Relaxed structures: F-43m AlP(110) on P63mc PbI2(0001) [4H polytype]

6 cells of AlP(110) on 7 of PbI2(0001), with [1-10] along [1-100]; the film is strained by +2.4% and −2.4% in the plane and +0.5% along its normal. The learned potential PET-MAD placed the film on the substrate, for up to three pairs of terminations. DFT then relaxed up to 6 Å on each side of the interface, with the rest of the substrate held and the rest of the film rigid, and the same atoms of each slab alone.

The interface (60 Al, 56 I, 60 P and 28 Pb atoms), relaxed in r2SCAN+rVV10:
204
Lattice="0 7.915 0 -15.994 -3.9575 0 0 0 60.48" pbc="T T F"
I -11.427 -1.323 7.312
I -6.857 -1.323 7.312
I -13.711 2.634 7.312
I -9.142 2.634 7.312
I -4.572 2.634 7.312
I -0.002 2.634 7.312
I -2.287 6.591 7.312
Pb -13.71 -2.643 9.197
Pb -11.425 1.314 9.197
Pb -6.855 1.314 9.197
Pb -2.286 1.314 9.197
Pb -9.14 5.272 9.197
Pb -4.57 5.272 9.197
Pb -0.001 5.272 9.197
I -13.713 -0.005 11.074
I -9.143 -0.005 11.074
I -4.574 -0.005 11.074
I -11.428 3.953 11.074
I -6.858 3.953 11.074
I -2.289 3.953 11.074
I -0.004 7.91 11.074
I -13.709 -2.638 14.403
I -11.424 1.319 14.403
I -6.855 1.319 14.403
I -2.285 1.319 14.403
I -9.139 5.277 14.403
I -4.57 5.277 14.403
I 0 5.277 14.403
Pb -11.424 -1.319 16.285
Pb -6.855 -1.319 16.285
Pb -13.709 2.638 16.285
Pb -9.139 2.638 16.285
Pb -4.57 2.638 16.285
Pb 0 2.638 16.285
Pb -2.285 6.596 16.285
I -13.709 0 18.166
I -9.139 0 18.166
I -4.57 0 18.166
I 0 0 18.166
I -11.424 3.958 18.166
I -6.855 3.957 18.166
I -2.285 3.958 18.166
I -11.424 -1.319 21.463
I -6.855 -1.319 21.463
I -13.709 2.638 21.463
I -9.139 2.638 21.463
I -4.57 2.638 21.463
I 0 2.638 21.463
I -2.285 6.596 21.463
Pb -13.709 -2.638 23.346
Pb -11.424 1.319 23.346
Pb -6.855 1.319 23.346
Pb -2.285 1.319 23.346
Pb -9.139 5.277 23.346
Pb -4.57 5.277 23.346
Pb 0 5.277 23.346
I -13.709 0 25.226
I -9.139 0 25.226
I -4.57 0 25.226
I 0 0 25.226
I -11.424 3.958 25.226
I -6.855 3.957 25.226
I -2.285 3.958 25.226
I -15.966 1.235 28.475
I -11.393 1.269 28.517
I -6.835 1.331 28.543
I -4.586 5.223 28.468
I -9.179 5.277 28.543
I -13.709 -2.594 28.601
I -2.257 1.37 28.577
Pb -13.699 2.599 30.336
Pb -2.27 6.542 30.291
Pb -6.834 -1.362 30.363
Pb -9.134 2.631 30.402
Pb -11.409 -1.331 30.487
Pb -4.573 2.653 30.453
Pb -0.001 2.65 30.515
I -4.492 -0.041 32.165
I -11.491 3.92 32.232
I -0.019 7.851 32.154
I -9.01 -0.004 32.3
I -6.921 3.97 32.312
I -13.66 0.026 32.41
I -2.331 3.995 32.385
P -15.817 -1.992 35.359
P -10.487 -1.994 35.363
P -15.819 1.963 35.364
P -10.486 1.965 35.364
P -5.151 1.966 35.358
P -5.153 5.92 35.362
Al -14.702 -0.015 35.879
Al -9.383 -0.015 35.9
Al -4.065 -0.015 35.928
Al -14.736 3.943 35.936
Al -9.398 3.943 35.929
Al -4.049 3.943 35.902
Al -11.674 -1.994 37.4
Al -11.674 1.964 37.4
Al -6.34 1.967 37.396
Al -1.009 1.967 37.397
Al -6.34 5.917 37.399
Al -1.009 5.918 37.401
P -12.998 -0.015 37.472
P -7.662 -0.015 37.474
P -2.332 -0.015 37.484
P -13 3.943 37.486
P -7.669 3.942 37.484
P -2.336 3.943 37.479
P -15.693 -1.993 39.4
P -10.361 -1.993 39.401
Al -14.36 -0.016 39.429
Al -9.028 -0.015 39.429
Al -3.7 -0.015 39.434
P -15.692 1.962 39.403
P -10.362 1.962 39.401
P -5.031 1.963 39.4
Al -14.365 3.943 39.437
Al -9.033 3.942 39.436
Al -3.699 3.942 39.433
P -5.029 5.92 39.401
Al -11.688 -1.994 41.363
P -13.005 -0.016 41.363
P -7.674 -0.016 41.363
P -2.342 -0.015 41.363
Al -11.688 1.963 41.363
Al -6.356 1.963 41.363
Al -1.025 1.963 41.363
P -13.005 3.942 41.363
P -7.674 3.942 41.363
P -2.342 3.942 41.363
Al -6.356 5.921 41.363
Al -1.025 5.921 41.363
P -15.671 -1.994 43.305
P -10.339 -1.994 43.305
Al -14.353 -0.016 43.305
Al -9.022 -0.016 43.305
Al -3.691 -0.016 43.305
P -15.671 1.963 43.305
P -10.339 1.963 43.305
P -5.008 1.963 43.305
Al -14.353 3.942 43.305
Al -9.022 3.942 43.305
Al -3.691 3.942 43.305
P -5.008 5.921 43.305
Al -11.688 -1.994 45.246
P -13.005 -0.016 45.246
P -7.674 -0.016 45.246
P -2.342 -0.015 45.246
Al -11.688 1.963 45.246
Al -6.356 1.963 45.246
Al -1.025 1.963 45.246
P -13.005 3.942 45.246
P -7.674 3.942 45.246
P -2.342 3.942 45.246
Al -6.356 5.921 45.246
Al -1.025 5.921 45.246
P -15.671 -1.994 47.188
P -10.339 -1.994 47.188
Al -14.353 -0.016 47.187
Al -9.022 -0.016 47.187
Al -3.691 -0.016 47.187
P -15.671 1.963 47.188
P -10.339 1.963 47.188
P -5.008 1.963 47.188
Al -14.353 3.942 47.187
Al -9.022 3.942 47.187
Al -3.691 3.942 47.187
P -5.008 5.921 47.188
Al -11.704 -1.992 49.104
P -13.031 -0.013 49.145
P -7.7 -0.013 49.145
P -2.369 -0.013 49.145
Al -11.704 1.966 49.104
Al -6.373 1.966 49.104
Al -1.042 1.966 49.104
P -13.031 3.944 49.145
P -7.7 3.944 49.145
P -2.369 3.944 49.145
Al -6.373 5.923 49.104
Al -1.042 5.923 49.104
P -15.674 -1.994 51.054
P -10.343 -1.994 51.054
Al -14.353 -0.016 51.144
Al -9.022 -0.016 51.144
Al -3.691 -0.016 51.144
P -15.674 1.963 51.054
P -10.343 1.963 51.054
P -5.011 1.963 51.054
Al -14.353 3.941 51.144
Al -9.022 3.941 51.144
Al -3.691 3.941 51.144
P -5.011 5.921 51.054
Al -12.091 -1.991 52.591
Al -12.091 1.966 52.591
Al -6.76 1.966 52.591
Al -1.428 1.966 52.591
Al -6.76 5.924 52.591
Al -1.428 5.924 52.591
P -13.16 -0.015 53.181
P -7.829 -0.015 53.181
P -2.498 -0.015 53.181
P -13.16 3.942 53.181
P -7.829 3.942 53.181
P -2.498 3.942 53.181

The strained slab of F-43m AlP(110) alone (60 Al and 60 P atoms), relaxed in r2SCAN+rVV10:
120
Lattice="0 7.915 0 -15.994 -3.9575 0 0 0 32" pbc="T T F"
P -15.817 -1.996 7.091
P -10.485 -1.996 7.094
P -15.816 1.962 7.093
P -10.487 1.962 7.095
P -5.153 1.962 7.095
P -5.153 5.92 7.094
Al -14.746 -0.015 7.684
Al -9.416 -0.013 7.686
Al -4.083 -0.014 7.686
Al -14.746 3.943 7.685
Al -9.416 3.942 7.686
Al -4.083 3.944 7.684
Al -11.679 -1.997 9.132
Al -11.68 1.961 9.133
Al -6.346 1.962 9.133
Al -1.015 1.962 9.131
Al -6.346 5.919 9.133
Al -1.015 5.918 9.132
P -13 -0.018 9.223
P -7.667 -0.016 9.223
P -2.335 -0.017 9.225
P -13 3.94 9.224
P -7.668 3.94 9.225
P -2.335 3.94 9.223
P -15.688 -1.994 11.132
P -10.357 -1.993 11.132
P -15.688 1.963 11.133
P -10.356 1.963 11.132
P -5.024 1.964 11.133
P -5.024 5.921 11.133
Al -14.36 -0.015 11.173
Al -9.028 -0.016 11.174
Al -3.697 -0.016 11.174
Al -14.36 3.942 11.174
Al -9.029 3.943 11.175
Al -3.696 3.943 11.174
Al -11.679 -1.996 13.091
P -12.996 -0.017 13.091
P -7.665 -0.017 13.091
P -2.334 -0.017 13.091
Al -11.679 1.962 13.091
Al -6.348 1.962 13.091
Al -1.016 1.962 13.091
P -12.996 3.941 13.091
P -7.665 3.941 13.091
P -2.334 3.941 13.091
Al -6.348 5.919 13.091
Al -1.016 5.919 13.091
P -15.662 -1.996 15.032
P -10.331 -1.996 15.032
Al -14.344 -0.017 15.032
Al -9.013 -0.017 15.032
Al -3.682 -0.017 15.032
P -15.662 1.962 15.032
P -10.331 1.962 15.032
P -4.999 1.962 15.032
Al -14.344 3.94 15.032
Al -9.013 3.94 15.032
Al -3.682 3.94 15.032
P -4.999 5.919 15.032
Al -11.679 -1.996 16.973
P -12.996 -0.017 16.974
P -7.665 -0.017 16.974
P -2.334 -0.017 16.974
Al -11.679 1.962 16.973
Al -6.348 1.962 16.973
Al -1.016 1.962 16.973
P -12.996 3.941 16.974
P -7.665 3.941 16.974
P -2.334 3.941 16.974
Al -6.348 5.919 16.973
Al -1.016 5.919 16.973
P -15.662 -1.996 18.915
P -10.331 -1.996 18.915
Al -14.344 -0.017 18.915
Al -9.013 -0.017 18.915
Al -3.682 -0.017 18.915
P -15.662 1.962 18.915
P -10.331 1.962 18.915
P -4.999 1.962 18.915
Al -14.344 3.94 18.915
Al -9.013 3.94 18.915
Al -3.682 3.94 18.915
P -4.999 5.919 18.915
Al -11.695 -1.993 20.832
Al -11.695 1.964 20.832
Al -6.364 1.964 20.832
Al -1.033 1.964 20.832
Al -6.364 5.922 20.832
Al -1.033 5.922 20.832
P -13.022 -0.015 20.872
P -7.691 -0.015 20.872
P -2.36 -0.015 20.872
P -13.022 3.943 20.872
P -7.691 3.943 20.872
P -2.36 3.943 20.872
P -15.665 -1.996 22.781
P -10.334 -1.996 22.781
P -15.665 1.962 22.781
P -10.334 1.962 22.781
P -5.003 1.962 22.781
P -5.003 5.919 22.781
Al -14.344 -0.018 22.872
Al -9.013 -0.018 22.872
Al -3.682 -0.018 22.872
Al -14.344 3.94 22.872
Al -9.013 3.94 22.872
Al -3.682 3.94 22.872
Al -12.082 -1.993 24.319
Al -12.082 1.965 24.319
Al -6.751 1.965 24.319
Al -1.419 1.965 24.319
Al -6.751 5.922 24.319
Al -1.419 5.922 24.319
P -13.151 -0.016 24.909
P -7.82 -0.017 24.909
P -2.489 -0.017 24.909
P -13.151 3.941 24.909
P -7.82 3.941 24.909
P -2.489 3.941 24.909
